Relaxed structures: P63/mmc Ru(0001) on P42/mnm Bi2MgO6(101)

8 cells of Ru(0001) on 1 of Bi2MgO6(101), with [1-100] along [010]; the film is strained by +3.2% and +0.9% in the plane and −0.8% along its normal. The learned potential PET-MAD placed the film on the substrate, for up to three pairs of terminations. DFT then relaxed up to 6 Å on each side of the interface, with the rest of the substrate held and the rest of the film rigid, and the same atoms of each slab alone.

The slab of P42/mnm Bi2MgO6(101) alone (24 Bi, 12 Mg and 72 O atoms), relaxed in r2SCAN+rVV10:
108
Lattice="4.826 0 0 0 10.8912 0 0 0 40.32" pbc="T T F"
O 4.189 9.279 7.034
O 1.123 1.878 7.178
Mg 0.104 0.228 7.519
O 3.939 6.31 8.367
O 3.425 0.867 8.608
Bi 4.743 8.208 8.618
Bi 2.211 2.668 8.661
O 1.532 4.602 8.675
O 1.132 9.967 8.761
O 3.926 3.34 9.74
Bi 4.825 5.258 9.96
O 1.027 7.15 10.071
O 3.432 8.84 10.066
Bi 2.454 10.693 10.151
O 1.424 1.64 10.27
O 3.351 5.902 11.347
O 3.898 0.513 11.434
Mg 4.81 2.365 11.509
Mg 2.415 7.761 11.5
O 0.912 4.215 11.566
O 1.498 9.623 11.66
O 3.368 2.984 12.812
O 3.871 8.429 12.812
Bi 2.413 4.867 12.946
Bi 0 10.312 12.946
O 0.927 1.306 13.048
O 1.486 6.751 13.048
O 3.34 0.062 14.287
O 3.899 5.508 14.287
Bi 2.413 1.947 14.389
Bi 0 7.393 14.389
O 1.458 3.83 14.523
O 0.955 9.275 14.523
O 3.899 2.623 15.713
O 3.34 8.068 15.713
Mg 0 4.476 15.831
Mg 2.413 9.922 15.831
O 1.486 0.883 15.948
O 0.927 6.329 15.948
O 3.368 5.122 17.138
O 3.871 10.568 17.138
Bi 0 1.559 17.272
Bi 2.413 7.005 17.272
O 0.927 3.444 17.375
O 1.486 8.89 17.375
O 3.34 2.201 18.613
O 3.899 7.646 18.613
Bi 2.413 4.085 18.715
Bi 0 9.531 18.715
O 0.955 0.522 18.85
O 1.458 5.968 18.85
O 3.899 4.761 20.039
O 3.34 10.207 20.039
Mg 2.413 1.169 20.157
Mg 0 6.614 20.157
O 1.486 3.022 20.275
O 0.927 8.467 20.275
O 3.871 1.815 21.464
O 3.368 7.261 21.464
Bi 0 3.698 21.599
Bi 2.413 9.143 21.599
O 1.486 0.137 21.701
O 0.927 5.583 21.701
O 3.34 4.339 22.94
O 3.899 9.785 22.94
Bi 0 0.778 23.042
Bi 2.413 6.224 23.042
O 0.955 2.661 23.176
O 1.458 8.107 23.176
O 3.34 1.454 24.366
O 3.899 6.9 24.366
Mg 2.413 3.307 24.483
Mg 0 8.753 24.483
O 1.486 5.16 24.601
O 0.927 10.606 24.601
O 3.871 3.953 25.791
O 3.368 9.399 25.791
Bi 2.413 0.391 25.925
Bi 0 5.836 25.925
O 1.486 2.275 26.027
O 0.927 7.721 26.027
O 3.899 1.032 27.266
O 3.34 6.478 27.266
Bi 0 2.917 27.368
Bi 2.413 8.362 27.368
O 0.937 4.792 27.516
O 1.459 10.248 27.487
O 3.907 9.049 28.645
O 3.323 3.565 28.734
Mg 0.003 0.02 28.814
Mg 2.393 5.412 28.81
O 1.477 7.267 28.869
O 0.941 1.88 28.957
O 3.834 6.139 30.042
O 3.439 0.629 30.242
Bi 0.041 7.98 30.164
O 1.028 9.829 30.236
Bi 2.415 2.522 30.352
O 1.509 4.437 30.557
O 3.544 8.707 31.539
O 3.95 3.18 31.621
Bi 4.628 5.109 31.645
O 1.012 6.909 31.706
Bi 2.324 10.466 31.692
O 1.514 1.471 31.932
Mg 2.527 7.549 32.797
O 3.536 5.882 33.122
O 1.794 9.404 33.285

The strained slab of P63/mmc Ru(0001) alone (48 Ru atoms), relaxed in r2SCAN+rVV10:
48
Lattice="4.826 0 0 0 10.8912 0 0 0 24" pbc="T T F"
Ru 1.276 0.62 6.819
Ru 3.689 1.982 6.819
Ru 1.276 3.343 6.819
Ru 3.689 4.705 6.819
Ru 1.276 6.066 6.819
Ru 3.689 7.427 6.819
Ru 1.276 8.789 6.819
Ru 3.689 10.15 6.819
Ru 4.509 0.62 8.825
Ru 2.096 1.982 8.825
Ru 4.509 3.343 8.825
Ru 2.096 4.705 8.825
Ru 4.509 6.066 8.825
Ru 2.096 7.427 8.825
Ru 4.509 8.789 8.825
Ru 2.096 10.15 8.825
Ru 1.288 0.62 10.933
Ru 3.701 1.982 10.933
Ru 1.288 3.343 10.933
Ru 3.701 4.705 10.933
Ru 1.288 6.066 10.933
Ru 3.701 7.427 10.933
Ru 1.288 8.789 10.933
Ru 3.701 10.15 10.933
Ru 4.51 0.62 13.046
Ru 2.097 1.982 13.046
Ru 4.51 3.343 13.046
Ru 2.097 4.705 13.046
Ru 4.51 6.066 13.046
Ru 2.097 7.427 13.046
Ru 4.51 8.789 13.046
Ru 2.097 10.15 13.046
Ru 1.284 0.621 15.178
Ru 3.696 1.982 15.178
Ru 1.284 3.344 15.178
Ru 3.696 4.705 15.178
Ru 1.284 6.067 15.178
Ru 3.696 7.428 15.178
Ru 1.284 8.789 15.178
Ru 3.696 10.151 15.178
Ru 4.517 0.622 17.208
Ru 2.104 1.983 17.208
Ru 4.517 3.345 17.208
Ru 2.104 4.706 17.208
Ru 4.517 6.067 17.208
Ru 2.104 7.429 17.208
Ru 4.517 8.79 17.208
Ru 2.104 10.152 17.208

The interface (24 Bi, 12 Mg, 72 O and 48 Ru atoms), relaxed in r2SCAN+rVV10:
156
Lattice="4.826 0 0 0 10.8912 0 0 0 51.2" pbc="T T F"
O 4.08 1.371 6.844
O 3.162 6.817 6.846
O 1.143 4.669 6.925
O 1.264 10.111 6.922
Bi 0.09 3.08 7.319
Bi 2.325 8.527 7.318
Mg 2.367 5.6 8.448
Mg 0.045 0.154 8.45
O 3.429 3.827 8.537
O 3.806 9.275 8.543
O 1.087 1.927 8.709
O 1.323 7.371 8.704
O 3.442 0.859 9.905
O 3.798 6.303 9.905
O 1.396 4.546 10.02
O 1.015 9.992 10.023
Bi 2.447 2.72 10.06
Bi 4.793 8.164 10.059
O 3.877 3.389 11.399
O 3.365 8.834 11.402
Bi 4.825 5.257 11.452
Bi 2.416 10.703 11.453
O 1.462 1.679 11.598
O 0.951 7.125 11.599
O 3.899 0.484 12.78
O 3.34 5.93 12.78
Mg 0 2.338 12.897
Mg 2.413 7.783 12.897
O 0.927 4.191 13.015
O 1.486 9.636 13.015
O 3.368 2.984 14.205
O 3.871 8.429 14.205
Bi 2.413 4.867 14.339
Bi 0 10.312 14.339
O 0.927 1.306 14.441
O 1.486 6.751 14.441
O 3.34 0.062 15.68
O 3.899 5.508 15.68
Bi 2.413 1.947 15.782
Bi 0 7.393 15.782
O 1.458 3.83 15.916
O 0.955 9.275 15.916
O 3.899 2.623 17.106
O 3.34 8.068 17.106
Mg 0 4.476 17.224
Mg 2.413 9.922 17.224
O 1.486 0.883 17.341
O 0.927 6.329 17.341
O 3.368 5.122 18.531
O 3.871 10.568 18.531
Bi 0 1.559 18.665
Bi 2.413 7.005 18.665
O 0.927 3.444 18.767
O 1.486 8.89 18.767
O 3.34 2.201 20.006
O 3.899 7.646 20.006
Bi 2.413 4.085 20.108
Bi 0 9.531 20.108
O 0.955 0.522 20.243
O 1.458 5.968 20.243
O 3.899 4.761 21.432
O 3.34 10.207 21.432
Mg 2.413 1.169 21.55
Mg 0 6.614 21.55
O 1.486 3.022 21.668
O 0.927 8.467 21.668
O 3.871 1.815 22.857
O 3.368 7.261 22.857
Bi 0 3.698 22.992
Bi 2.413 9.143 22.992
O 1.486 0.137 23.094
O 0.927 5.583 23.094
O 3.34 4.339 24.333
O 3.899 9.785 24.333
Bi 0 0.778 24.435
Bi 2.413 6.224 24.435
O 0.955 2.661 24.569
O 1.458 8.107 24.569
O 3.34 1.454 25.759
O 3.899 6.9 25.759
Mg 2.413 3.307 25.876
Mg 0 8.753 25.876
O 1.486 5.16 25.994
O 0.927 10.606 25.994
O 3.416 9.413 27.212
Bi 2.401 0.39 27.265
O 3.82 3.96 27.253
Bi 4.825 5.809 27.283
O 1.447 2.267 27.503
O 0.945 7.699 27.479
O 3.763 1.06 28.721
Bi 2.459 8.349 28.74
Bi 4.775 2.929 28.824
O 3.511 6.501 28.833
O 0.874 4.821 29.023
O 1.55 10.235 28.956
Mg 4.823 10.796 29.93
Mg 2.4 5.362 30.144
O 3.933 9.081 30.092
O 3.241 3.601 30.166
O 0.656 1.748 30.507
O 1.716 7.291 30.472
Bi 4.599 7.49 31.304
Bi 2.626 1.928 31.38
O 0.593 3.94 32.541
O 2.945 5.365 32.45
O 0.575 9.208 32.459
O 3.009 10.653 32.612
Ru 3.848 3.989 33.787
Ru 1.317 2.602 33.887
Ru 1.482 5.222 33.861
Ru 3.888 9.354 33.924
Ru 1.446 10.714 33.917
Ru 3.797 1.086 34.025
Ru 3.683 6.601 33.977
Ru 1.339 8.044 34.016
Ru 2.172 1.195 36.003
Ru 4.604 2.543 36.002
Ru 2.157 3.899 35.999
Ru 4.577 5.245 36.005
Ru 2.183 6.639 36.023
Ru 4.599 7.956 36.016
Ru 2.176 9.352 36.04
Ru 4.595 10.687 36.052
Ru 3.772 1.185 38.123
Ru 1.358 2.527 38.11
Ru 3.773 3.892 38.088
Ru 1.361 5.261 38.093
Ru 3.772 6.623 38.126
Ru 1.353 7.967 38.133
Ru 3.788 9.327 38.106
Ru 1.374 10.716 38.107
Ru 2.166 1.172 40.223
Ru 4.579 2.533 40.223
Ru 2.166 3.894 40.223
Ru 4.579 5.256 40.223
Ru 2.166 6.617 40.223
Ru 4.579 7.979 40.223
Ru 2.166 9.34 40.223
Ru 4.579 10.701 40.223
Ru 3.765 1.172 42.355
Ru 1.352 2.533 42.355
Ru 3.765 3.895 42.355
Ru 1.352 5.256 42.355
Ru 3.765 6.618 42.355
Ru 1.352 7.979 42.355
Ru 3.765 9.34 42.355
Ru 1.352 10.702 42.355
Ru 2.173 1.173 44.385
Ru 4.586 2.534 44.385
Ru 2.173 3.896 44.385
Ru 4.586 5.257 44.385
Ru 2.173 6.618 44.385
Ru 4.586 7.98 44.385
Ru 2.173 9.341 44.385
Ru 4.586 10.703 44.385

The slab of P42/mnm Bi2MgO6(101) alone (24 Bi, 12 Mg and 72 O atoms), relaxed in r2SCAN+rVV10:
108
Lattice="4.826 0 0 0 10.8912 0 0 0 38.4" pbc="T T F"
O 4.08 1.371 6.656
O 1.143 4.669 6.736
O 3.162 6.817 6.657
O 1.264 10.111 6.734
Bi 0.09 3.08 7.13
Bi 2.325 8.527 7.13
Mg 0.045 0.154 8.261
O 3.429 3.827 8.348
Mg 2.367 5.6 8.259
O 3.806 9.275 8.354
O 1.087 1.927 8.52
O 1.323 7.371 8.515
O 3.442 0.859 9.716
O 3.798 6.303 9.716
O 1.396 4.546 9.831
O 1.015 9.992 9.834
Bi 2.447 2.72 9.871
Bi 4.793 8.164 9.871
O 3.877 3.389 11.21
O 3.365 8.834 11.213
Bi 4.825 5.257 11.263
Bi 2.416 10.703 11.264
O 1.462 1.679 11.409
O 0.951 7.125 11.411
O 3.899 0.484 12.591
O 3.34 5.93 12.591
Mg 0 2.338 12.709
Mg 2.413 7.783 12.709
O 0.927 4.191 12.826
O 1.486 9.636 12.826
O 3.368 2.984 14.016
O 3.871 8.429 14.016
Bi 2.413 4.867 14.15
Bi 0 10.312 14.15
O 0.927 1.306 14.252
O 1.486 6.751 14.252
O 3.34 0.062 15.491
O 3.899 5.508 15.491
Bi 2.413 1.947 15.593
Bi 0 7.393 15.593
O 1.458 3.83 15.727
O 0.955 9.275 15.727
O 3.899 2.623 16.917
O 3.34 8.068 16.917
Mg 0 4.476 17.035
Mg 2.413 9.922 17.035
O 1.486 0.883 17.153
O 0.927 6.329 17.153
O 3.368 5.122 18.342
O 3.871 10.568 18.342
Bi 0 1.559 18.476
Bi 2.413 7.005 18.476
O 0.927 3.444 18.579
O 1.486 8.89 18.579
O 3.34 2.201 19.817
O 3.899 7.646 19.817
Bi 2.413 4.085 19.92
Bi 0 9.531 19.92
O 0.955 0.522 20.054
O 1.458 5.968 20.054
O 3.899 4.761 21.243
O 3.34 10.207 21.243
Mg 2.413 1.169 21.361
Mg 0 6.614 21.361
O 1.486 3.022 21.479
O 0.927 8.467 21.479
O 3.871 1.815 22.669
O 3.368 7.261 22.669
Bi 0 3.698 22.803
Bi 2.413 9.143 22.803
O 1.486 0.137 22.905
O 0.927 5.583 22.905
O 3.34 4.339 24.144
O 3.899 9.785 24.144
Bi 0 0.778 24.246
Bi 2.413 6.224 24.246
O 0.955 2.661 24.38
O 1.458 8.107 24.38
O 3.34 1.454 25.57
O 3.899 6.9 25.57
Mg 2.413 3.307 25.688
Mg 0 8.753 25.688
O 1.486 5.16 25.805
O 0.927 10.606 25.805
O 3.882 3.962 26.98
O 3.357 9.408 26.98
Bi 2.412 0.387 27.137
Bi 0.001 5.832 27.137
O 1.466 2.256 27.183
O 0.947 7.701 27.183
O 3.817 1.093 28.549
Bi 0.041 2.924 28.527
O 3.422 6.538 28.55
Bi 2.372 8.37 28.527
O 1.03 4.789 28.679
O 1.383 10.235 28.679
O 3.499 3.707 29.867
O 3.738 9.153 29.867
Mg 4.771 0.047 30.148
O 1.008 1.824 30.057
Mg 2.467 5.493 30.148
O 1.404 7.27 30.057
Bi 2.511 2.563 31.268
Bi 4.727 8.009 31.268
O 3.539 0.955 31.649
O 3.698 6.402 31.65
O 1.692 4.277 31.743
O 0.721 9.723 31.743
